Relaxed crystal structures

Cs5BiMo4O16 (C2/c), relaxed in r2SCAN:
{"group": "C2/c", "cell": {"a": 8.392, "b": 25.452, "c": 10.473, "beta": 109.96}, "sites": [["Cs", "4e", 0, 0.0605, 0.25], ["Cs", "8f", 0.1104, 0.4405, 0.9434], ["Cs", "8f", 0.1216, 0.1878, 0.9481], ["Bi", "4e", 0, 0.3044, 0.25], ["Mo", "8f", 0.2098, 0.3121, 0.6386], ["Mo", "8f", 0.2246, 0.0724, 0.6472], ["O", "8f", 0.0026, 0.0753, 0.5802], ["O", "8f", 0.0272, 0.3099, 0.483], ["O", "8f", 0.1082, 0.1791, 0.4025], ["O", "8f", 0.1919, 0.3628, 0.7455], ["O", "8f", 0.1892, 0.366, 0.2639], ["O", "8f", 0.1995, 0.4386, 0.4859], ["O", "8f", 0.212, 0.4811, 0.242], ["O", "8f", 0.2291, 0.2509, 0.7269]]}

Bi2MoO6 (Pca21), relaxed in r2SCAN:
{"group": "Pca2_1", "cell": {"a": 5.539, "b": 16.32, "c": 5.55}, "sites": [["Bi", "4a", 0.5256, 0.4228, 0.9689], ["Bi", "4a", 0.4766, 0.0771, 0.9814], ["Mo", "4a", 0.0073, 0.2496, 0.0008], ["O", "4a", 0.0723, 0.1431, 0.0978], ["O", "4a", 0.2644, 0.9997, 0.2704], ["O", "4a", 0.2353, 0.4997, 0.2557], ["O", "4a", 0.6974, 0.228, 0.2669], ["O", "4a", 0.2227, 0.2713, 0.3439], ["O", "4a", 0.5816, 0.3555, 0.581]]}

Bi4WMoO12 (P21), relaxed in r2SCAN:
{"group": "P2_1", "cell": {"a": 16.438, "b": 5.525, "c": 5.509, "beta": 89.94}, "sites": [["Bi", "2a", 0.4231, 0.969, 0.5245], ["Bi", "2a", 0.4228, 0.471, 0.9748], ["Bi", "2a", 0.077, 0.9792, 0.4773], ["Bi", "2a", 0.077, 0.4817, 0.0231], ["Mo", "2a", 0.2497, 0.0027, 0.0059], ["W", "2a", 0.2496, 0.5062, 0.4944], ["O", "2a", 0.1433, 0.0921, 0.071], ["O", "2a", 0.1419, 0.5942, 0.4288], ["O", "2a", 0.9999, 0.2679, 0.2635], ["O", "2a", 1, 0.7682, 0.2349], ["O", "2a", 0.5001, 0.2561, 0.2347], ["O", "2a", 0.5002, 0.7558, 0.2643], ["O", "2a", 0.2291, 0.2705, 0.7052], ["O", "2a", 0.2296, 0.7699, 0.793], ["O", "2a", 0.27, 0.3374, 0.2251], ["O", "2a", 0.2699, 0.8357, 0.2751], ["O", "2a", 0.357, 0.5792, 0.5786], ["O", "2a", 0.3557, 0.0784, 0.9219]]}

BiNbMo4O16 (Pma2), relaxed in r2SCAN:
{"group": "Pma2", "cell": {"a": 19.836, "b": 7.632, "c": 3.958}, "sites": [["Bi", "2c", 0.25, 0.5434, 0.9571], ["Nb", "2c", 0.25, 0.0212, 0.0544], ["Mo", "4d", 0.0923, 0.2896, 0.0783], ["Mo", "4d", 0.0887, 0.7895, 0.0815], ["O", "4d", 0.1766, 0.1891, 0.9966], ["O", "4d", 0.1815, 0.8182, 0.0016], ["O", "4d", 0.0684, 0.0094, 0.0325], ["O", "4d", 0.1186, 0.5117, 0.0157], ["O", "4d", 0.9997, 0.3067, 1], ["O", "4d", 0.0894, 0.2722, 0.5104], ["O", "4d", 0.0894, 0.7654, 0.5151], ["O", "2c", 0.25, 0.0044, 0.5034], ["O", "2c", 0.25, 0.4386, 0.4594]]}

Bi4MoTeO12 (P21), relaxed in r2SCAN:
{"group": "P2_1", "cell": {"a": 16.601, "b": 5.4, "c": 5.398, "beta": 89.99}, "sites": [["Bi", "2a", 0.4246, 0.9899, 0.5157], ["Bi", "2a", 0.4204, 0.475, 0.9833], ["Bi", "2a", 0.0767, 0.9931, 0.4847], ["Bi", "2a", 0.0784, 0.4829, 0.0163], ["Mo", "2a", 0.2501, 0.0124, 0.0043], ["Te", "2a", 0.2496, 0.5148, 0.4983], ["O", "2a", 0.1424, 0.0679, 0.0735], ["O", "2a", 0.1393, 0.5575, 0.4323], ["O", "2a", 1.0005, 0.259, 0.2579], ["O", "2a", 0.001, 0.7569, 0.2419], ["O", "2a", 0.5005, 0.2512, 0.2446], ["O", "2a", 0.5004, 0.7533, 0.2576], ["O", "2a", 0.2246, 0.2482, 0.7109], ["O", "2a", 0.2326, 0.7513, 0.7881], ["O", "2a", 0.2723, 0.3245, 0.2111], ["O", "2a", 0.2689, 0.8187, 0.2829], ["O", "2a", 0.3603, 0.5335, 0.5691], ["O", "2a", 0.3577, 0.0611, 0.927]]}

Bi8WMo2TeO24 (P21), relaxed in r2SCAN:
{"group": "P2_1", "cell": {"a": 16.507, "b": 5.475, "c": 10.93, "beta": 89.89}, "sites": [["Bi", "2a", 0.4258, 0.979, 0.2579], ["Bi", "2a", 0.4229, 0.9717, 0.7621], ["Bi", "2a", 0.4224, 0.4739, 0.4876], ["Bi", "2a", 0.42, 0.463, 0.9925], ["Bi", "2a", 0.0761, 0.986, 0.2419], ["Bi", "2a", 0.0767, 0.9793, 0.739], ["Bi", "2a", 0.0773, 0.4842, 0.0107], ["Bi", "2a", 0.0788, 0.4692, 0.508], ["Mo", "2a", 0.2509, 0.0031, 0.0082], ["Mo", "2a", 0.2488, 0.0036, 0.4974], ["Te", "2a", 0.2495, 0.5134, 0.2488], ["W", "2a", 0.2497, 0.5006, 0.7478], ["O", "2a", 0.1452, 0.0843, 0.0382], ["O", "2a", 0.1409, 0.0767, 0.5359], ["O", "2a", 0.1399, 0.5665, 0.2104], ["O", "2a", 0.1421, 0.5876, 0.719], ["O", "2a", 0.0008, 0.2609, 0.1309], ["O", "2a", -0.0001, 0.2603, 0.6301], ["O", "2a", 0.0016, 0.7603, 0.1182], ["O", "2a", -0.0009, 0.7588, 0.6205], ["O", "2a", 0.4988, 0.2512, 0.1214], ["O", "2a", 0.5011, 0.2506, 0.6188], ["O", "2a", 0.5011, 0.7524, 0.1305], ["O", "2a", 0.4999, 0.7513, 0.6306], ["O", "2a", 0.2201, 0.2628, 0.3571], ["O", "2a", 0.2315, 0.2635, 0.8557], ["O", "2a", 0.2284, 0.7578, 0.389], ["O", "2a", 0.2325, 0.7676, 0.9003], ["O", "2a", 0.2769, 0.3287, 0.1093], ["O", "2a", 0.2676, 0.3265, 0.6122], ["O", "2a", 0.2713, 0.8221, 0.1454], ["O", "2a", 0.2679, 0.8277, 0.6314], ["O", "2a", 0.3597, 0.5452, 0.2894], ["O", "2a", 0.3568, 0.5748, 0.7863], ["O", "2a", 0.3542, 0.073, 0.4592], ["O", "2a", 0.3583, 0.0675, 0.9638]]}

Bi6Mo2TeO18 (Pc), relaxed in r2SCAN:
{"group": "Pc", "cell": {"a": 8.696, "b": 16.377, "c": 5.466, "beta": 108.63}, "sites": [["Bi", "2a", 0.8456, 0.09, 0.3978], ["Bi", "2a", 0.8402, 0.4235, 0.3914], ["Bi", "2a", 0.8507, 0.7554, 0.4116], ["Bi", "2a", 0.1586, 0.0759, 0.0504], ["Bi", "2a", 0.1536, 0.4113, 0.0562], ["Bi", "2a", 0.1524, 0.744, 0.0636], ["Mo", "2a", 0.4993, 0.915, 0.2509], ["Mo", "2a", 0.5, 0.5883, 0.2502], ["Te", "2a", 0.4988, 0.2514, 0.2614], ["O", "2a", 0.2851, 0.9417, 0.2173], ["O", "2a", 0.2785, 0.2758, 0.2026], ["O", "2a", 0.2867, 0.6059, 0.2263], ["O", "2a", 0.0017, 0.0039, 0.2546], ["O", "2a", -0.0011, 0.3361, 0.2528], ["O", "2a", 0.0005, 0.6701, 0.2571], ["O", "2a", 0.0009, 0.1702, 0.2576], ["O", "2a", -0.0029, 0.5033, 0.2543], ["O", "2a", 0.0003, 0.8361, 0.2541], ["O", "2a", 0.4583, 0.1573, 0.4852], ["O", "2a", 0.4625, 0.4822, 0.4934], ["O", "2a", 0.443, 0.8214, 0.4817], ["O", "2a", 0.5385, 0.9963, 0.594], ["O", "2a", 0.5402, 0.319, 0.5951], ["O", "2a", 0.5499, 0.6548, 0.6047], ["O", "2a", 0.7114, 0.109, 0.9322], ["O", "2a", 0.7126, 0.4423, 0.9234], ["O", "2a", 0.7197, 0.7753, 0.9053]]}

Bi6Mo2TeO18 (P-1), no spin, relaxed in r2SCAN:
{"group": "P-1", "cell": {"a": 8.69, "b": 16.147, "c": 5.372, "alpha": 90.04, "beta": 107.43, "gamma": 90.02}, "sites": [["Mo", "1a", 0, 0, 0], ["Mo", "2i", 0.0007, 0.1687, 0.4961], ["Te", "2i", 0.0007, 0.3343, 0.0022], ["Mo", "1g", 0, 0.5, 0.5], ["Bi", "2i", 0.3441, 0.1741, 0.1498], ["Bi", "2i", 0.3444, 0.5046, 0.1739], ["Bi", "2i", 0.3379, 0.8396, 0.2034], ["Bi", "2i", 0.35, 0.9952, 0.6797], ["Bi", "2i", 0.3488, 0.3282, 0.6689], ["Bi", "2i", 0.3435, 0.6598, 0.6861], ["O", "2i", 0.2163, 0.1892, 0.6626], ["O", "2i", 0.2199, 0.5227, 0.6275], ["O", "2i", 0.2178, 0.8547, 0.5625], ["O", "2i", 0.2203, 0.9768, 0.1242], ["O", "2i", 0.2244, 0.3142, 0.1211], ["O", "2i", 0.2224, 0.6435, 0.0881], ["O", "2i", 0.0382, 0.0706, 0.7498], ["O", "2i", 0.0312, 0.4038, 0.728], ["O", "2i", 0.0293, 0.735, 0.7078], ["O", "2i", 0.0279, 0.0979, 0.2472], ["O", "2i", 0.0445, 0.4308, 0.2357], ["O", "2i", 0.0459, 0.7624, 0.2101], ["O", "2i", 0.5004, 0.0839, 0.9996], ["O", "2i", 0.4993, 0.4173, 0.9962], ["O", "2i", 0.499, 0.7474, 1.001], ["O", "2i", 0.4973, 0.0821, 0.4973], ["O", "2i", 0.5025, 0.4167, 0.5007], ["O", "2i", 0.5003, 0.7513, 0.5036]]}

Bi12WMo3Te2O36 (P1), relaxed in r2SCAN:
{"group": "P1", "cell": {"a": 8.717, "b": 16.327, "c": 5.446, "alpha": 89.99, "beta": 108.52, "gamma": 90.05}, "sites": [["Bi", "1a", 0.8456, 0.09, 0.3978], ["Bi", "1a", 0.8467, 0.4252, 0.3985], ["Bi", "1a", 0.845, 0.7566, 0.3965], ["Bi", "1a", 0.8537, 0.9114, 0.9147], ["Bi", "1a", 0.855, 0.5799, 0.9157], ["Bi", "1a", 0.8492, 0.2435, 0.9003], ["Bi", "1a", 0.1597, 0.0777, 0.0596], ["Bi", "1a", 0.1584, 0.4114, 0.056], ["Bi", "1a", 0.1627, 0.7452, 0.0581], ["Bi", "1a", 0.1553, 0.9222, 0.5685], ["Bi", "1a", 0.1591, 0.5907, 0.5676], ["Bi", "1a", 0.156, 0.2577, 0.5564], ["W", "1a", 0.5029, 0.2523, 0.2516], ["Te", "1a", 0.5043, 0.5871, 0.266], ["Te", "1a", 0.502, 0.9166, 0.2636], ["Mo", "1a", 0.5048, 0.0778, 0.7551], ["Mo", "1a", 0.502, 0.4199, 0.7551], ["Mo", "1a", 0.5042, 0.7497, 0.7621], ["O", "1a", 0.2814, 0.9397, 0.199], ["O", "1a", 0.2878, 0.2713, 0.2286], ["O", "1a", 0.284, 0.611, 0.205], ["O", "1a", 0.2909, 0.0598, 0.728], ["O", "1a", 0.2894, 0.7244, 0.7154], ["O", "1a", 0.2877, 0.3954, 0.716], ["O", "1a", 0.0036, 0.0033, 0.2569], ["O", "1a", 0.0035, 0.3384, 0.2591], ["O", "1a", 0.0058, 0.6703, 0.2537], ["O", "1a", 0.0048, 0.9975, 0.7588], ["O", "1a", 0.0062, 0.6644, 0.7587], ["O", "1a", 0.0032, 0.3307, 0.7604], ["O", "1a", 0.0017, 0.171, 0.2601], ["O", "1a", 0.0042, 0.5041, 0.2576], ["O", "1a", 0.0038, 0.837, 0.2575], ["O", "1a", 0.003, 0.8319, 0.7541], ["O", "1a", 0.0035, 0.4982, 0.7587], ["O", "1a", 0.0027, 0.1636, 0.7607], ["O", "1a", 0.4683, 0.1492, 0.4968], ["O", "1a", 0.4661, 0.4928, 0.4877], ["O", "1a", 0.4643, 0.8206, 0.4863], ["O", "1a", 0.4488, 0.8456, 0.9756], ["O", "1a", 0.4487, 0.5156, 0.982], ["O", "1a", 0.4674, 0.1809, 0.9928], ["O", "1a", 0.5414, 0.9845, 0.5955], ["O", "1a", 0.5401, 0.3299, 0.5979], ["O", "1a", 0.5455, 0.6585, 0.5919], ["O", "1a", 0.5529, 0.0112, 0.1077], ["O", "1a", 0.5531, 0.681, 0.1012], ["O", "1a", 0.5386, 0.3438, 0.0973], ["O", "1a", 0.7179, 0.1069, 0.9245], ["O", "1a", 0.7152, 0.4439, 0.934], ["O", "1a", 0.7182, 0.777, 0.9237], ["O", "1a", 0.7228, 0.8906, 0.4035], ["O", "1a", 0.7256, 0.562, 0.4042], ["O", "1a", 0.7174, 0.2264, 0.434]]}

Bi6Mo2TeO18 (P1), relaxed in r2SCAN:
{"group": "P1", "cell": {"a": 8.699, "b": 5.455, "c": 16.397, "alpha": 89.92, "beta": 108.63, "gamma": 90.07}, "sites": [["Bi", "1a", 0.8456, 0.27, 0.1326], ["Bi", "1a", 0.8313, 0.2673, 0.4548], ["Bi", "1a", 0.8357, 0.2698, 0.791], ["Bi", "1a", 0.8411, 0.7322, 0.2968], ["Bi", "1a", 0.8436, 0.7341, 0.6288], ["Bi", "1a", 0.8503, 0.7312, 0.9665], ["Bi", "1a", 0.1505, 0.2309, 0.0154], ["Bi", "1a", 0.1557, 0.233, 0.3468], ["Bi", "1a", 0.1512, 0.2354, 0.6769], ["Bi", "1a", 0.1581, 0.7736, 0.1848], ["Bi", "1a", 0.1446, 0.7668, 0.5143], ["Bi", "1a", 0.1445, 0.7683, 0.8466], ["Mo", "1a", 0.4961, 0.756, 0.0762], ["Te", "1a", 0.4941, 0.756, 0.4164], ["Te", "1a", 0.4943, 0.7543, 0.7472], ["Mo", "1a", 0.4956, 0.2446, 0.2468], ["Mo", "1a", 0.495, 0.2472, 0.5812], ["Mo", "1a", 0.4957, 0.2439, 0.9094], ["O", "1a", 0.2834, 0.8192, 0.0711], ["O", "1a", 0.2738, 0.8271, 0.3975], ["O", "1a", 0.2747, 0.8225, 0.729], ["O", "1a", 0.2786, 0.1683, 0.2351], ["O", "1a", 0.2812, 0.1765, 0.5678], ["O", "1a", 0.284, 0.1868, 0.902], ["O", "1a", -0.0039, 0.0071, 0.0802], ["O", "1a", -0.0052, 0.0111, 0.412], ["O", "1a", -0.0045, 0.0116, 0.7463], ["O", "1a", -0.0041, 0.9946, 0.2461], ["O", "1a", -0.0043, 0.9906, 0.5803], ["O", "1a", -0.001, 0.9877, 0.9156], ["O", "1a", -0.0025, 0.5057, 0.0807], ["O", "1a", -0.0062, 0.5127, 0.413], ["O", "1a", -0.0055, 0.5132, 0.7472], ["O", "1a", -0.005, 0.4923, 0.2468], ["O", "1a", -0.0056, 0.4944, 0.5797], ["O", "1a", -0.0022, 0.4921, 0.9145], ["O", "1a", 0.4572, 0.4548, 0.1599], ["O", "1a", 0.4574, 0.4654, 0.4926], ["O", "1a", 0.4556, 0.4616, 0.8218], ["O", "1a", 0.4376, 0.5429, 0.3225], ["O", "1a", 0.44, 0.5399, 0.6536], ["O", "1a", 0.4566, 0.5457, 0.9896], ["O", "1a", 0.5369, 0.978, 0.1955], ["O", "1a", 0.5348, 0.9731, 0.5269], ["O", "1a", 0.534, 0.9645, 0.8586], ["O", "1a", 0.5333, 0.0292, 0.0258], ["O", "1a", 0.546, 0.0394, 0.3658], ["O", "1a", 0.5441, 0.0401, 0.6966], ["O", "1a", 0.7112, 0.334, 0.3053], ["O", "1a", 0.7093, 0.3278, 0.6383], ["O", "1a", 0.7055, 0.3218, 0.9679], ["O", "1a", 0.7077, 0.6742, 0.136], ["O", "1a", 0.7149, 0.6769, 0.4657], ["O", "1a", 0.7145, 0.6771, 0.7965]]}

Bi12WMo3Te2O36 (P1), relaxed in PBEsol:
{"group": "P1", "cell": {"a": 8.689, "b": 5.43, "c": 16.277, "alpha": 89.89, "beta": 108.67, "gamma": 90.13}, "sites": [["Bi", "1a", 0.8456, 0.27, 0.1326], ["Bi", "1a", 0.8369, 0.2652, 0.4574], ["Bi", "1a", 0.8401, 0.267, 0.7935], ["Bi", "1a", 0.8447, 0.7346, 0.2977], ["Bi", "1a", 0.8464, 0.7353, 0.6306], ["Bi", "1a", 0.8505, 0.7312, 0.967], ["Bi", "1a", 0.1543, 0.2292, 0.0175], ["Bi", "1a", 0.1592, 0.2372, 0.349], ["Bi", "1a", 0.1558, 0.2375, 0.6795], ["Bi", "1a", 0.1594, 0.7708, 0.186], ["Bi", "1a", 0.1508, 0.7664, 0.5169], ["Bi", "1a", 0.15, 0.7672, 0.8495], ["W", "1a", 0.4989, 0.7539, 0.0789], ["Te", "1a", 0.4976, 0.7549, 0.4157], ["Te", "1a", 0.4974, 0.7532, 0.7479], ["Mo", "1a", 0.4988, 0.2451, 0.2469], ["Mo", "1a", 0.499, 0.2458, 0.5818], ["Mo", "1a", 0.4987, 0.2433, 0.9118], ["O", "1a", 0.282, 0.8201, 0.0691], ["O", "1a", 0.2761, 0.8265, 0.3967], ["O", "1a", 0.2761, 0.8244, 0.7285], ["O", "1a", 0.2827, 0.1692, 0.234], ["O", "1a", 0.285, 0.1709, 0.568], ["O", "1a", 0.2854, 0.183, 0.9021], ["O", "1a", 0.9956, 0.0056, 0.0794], ["O", "1a", 0.9986, 0.0092, 0.4119], ["O", "1a", 0.9986, 0.009, 0.7459], ["O", "1a", 0.998, 0.9977, 0.2461], ["O", "1a", 0.9971, 0.9943, 0.5796], ["O", "1a", 0.9987, 0.9907, 0.9142], ["O", "1a", 1.002, 0.5036, 0.0811], ["O", "1a", 1.0008, 0.5084, 0.4132], ["O", "1a", 1.001, 0.5098, 0.7474], ["O", "1a", 1.0008, 0.4952, 0.2471], ["O", "1a", 0.9984, 0.4962, 0.5795], ["O", "1a", 1.0018, 0.4938, 0.9144], ["O", "1a", 0.4612, 0.4585, 0.1578], ["O", "1a", 0.459, 0.4603, 0.4904], ["O", "1a", 0.4569, 0.4583, 0.8213], ["O", "1a", 0.4376, 0.5429, 0.319], ["O", "1a", 0.4385, 0.5397, 0.6514], ["O", "1a", 0.46, 0.5431, 0.9892], ["O", "1a", 0.5391, 0.9755, 0.193], ["O", "1a", 0.5417, 0.9696, 0.5275], ["O", "1a", 0.5391, 0.9626, 0.86], ["O", "1a", 0.537, 0.03, 0.0257], ["O", "1a", 0.5516, 0.0425, 0.3644], ["O", "1a", 0.5514, 0.0428, 0.6972], ["O", "1a", 0.7136, 0.3356, 0.3041], ["O", "1a", 0.7124, 0.3335, 0.638], ["O", "1a", 0.7105, 0.3245, 0.9686], ["O", "1a", 0.7155, 0.6739, 0.1367], ["O", "1a", 0.7203, 0.6758, 0.4644], ["O", "1a", 0.7197, 0.6752, 0.7965]]}

Bi12WMo3Te2O36 (P1), relaxed in r2SCAN:
{"group": "P1", "cell": {"a": 24.988, "b": 5.432, "c": 5.44, "alpha": 90.01, "beta": 96.68, "gamma": 89.99}, "sites": [["Bi", "1a", 0.2819, 0.27, 0.1159], ["Bi", "1a", 0.2819, 0.7307, 0.6158], ["Bi", "1a", 0.616, 0.2665, 0.8017], ["Bi", "1a", 0.616, 0.7352, 0.3027], ["Bi", "1a", 0.9493, 0.2699, 0.4519], ["Bi", "1a", 0.949, 0.7286, 0.9525], ["Bi", "1a", 0.0525, 0.2298, 0.0056], ["Bi", "1a", 0.0525, 0.7704, 0.5064], ["Bi", "1a", 0.3849, 0.2338, 0.6813], ["Bi", "1a", 0.3849, 0.767, 0.1812], ["Bi", "1a", 0.7187, 0.2333, 0.3442], ["Bi", "1a", 0.7187, 0.7691, 0.8456], ["Mo", "1a", 0.167, 0.7595, 0.0749], ["Mo", "1a", 0.167, 0.2413, 0.5749], ["Te", "1a", 0.5002, 0.7503, 0.7895], ["Te", "1a", 0.5002, 0.2502, 0.2895], ["Mo", "1a", 0.8337, 0.7581, 0.4169], ["W", "1a", 0.8337, 0.2428, 0.92], ["O", "1a", 0.0957, 0.8132, 0.129], ["O", "1a", 0.0957, 0.1876, 0.6293], ["O", "1a", 0.4262, 0.8165, 0.7646], ["O", "1a", 0.4262, 0.1839, 0.2642], ["O", "1a", 0.7623, 0.8125, 0.4651], ["O", "1a", 0.7614, 0.1877, 0.9666], ["O", "1a", 0.001, 0.0119, 0.2591], ["O", "1a", 0.001, 0.9887, 0.7585], ["O", "1a", 0.334, 0.0092, 0.9203], ["O", "1a", 0.334, 0.9915, 0.4203], ["O", "1a", 0.6672, 0.0073, 0.5956], ["O", "1a", 0.6672, 0.9928, 0.096], ["O", "1a", 0.0006, 0.5122, 0.261], ["O", "1a", 0.0005, 0.489, 0.7602], ["O", "1a", 0.3331, 0.5086, 0.9208], ["O", "1a", 0.3331, 0.492, 0.4208], ["O", "1a", 0.6671, 0.5077, 0.5972], ["O", "1a", 0.6671, 0.4937, 0.0974], ["O", "1a", 0.1548, 0.437, 0.3166], ["O", "1a", 0.1548, 0.5637, 0.8167], ["O", "1a", 0.485, 0.4574, -0.0069], ["O", "1a", 0.4849, 0.5431, 0.493], ["O", "1a", 0.8216, 0.4434, 0.6611], ["O", "1a", 0.822, 0.5549, 0.1612], ["O", "1a", 0.1793, 0.9555, 0.4356], ["O", "1a", 0.1794, 0.0451, 0.9357], ["O", "1a", 0.5148, 0.9567, 0.0922], ["O", "1a", 0.5147, 0.0438, 0.5922], ["O", "1a", 0.8457, 0.9592, 0.7689], ["O", "1a", 0.8456, 0.0413, 0.2672], ["O", "1a", 0.2379, 0.3247, 0.6845], ["O", "1a", 0.2379, 0.6759, 0.1849], ["O", "1a", 0.5743, 0.3147, 0.3296], ["O", "1a", 0.5743, 0.6855, 0.8288], ["O", "1a", 0.9057, 0.3234, 0.0244], ["O", "1a", 0.9048, 0.6782, 0.524]]}
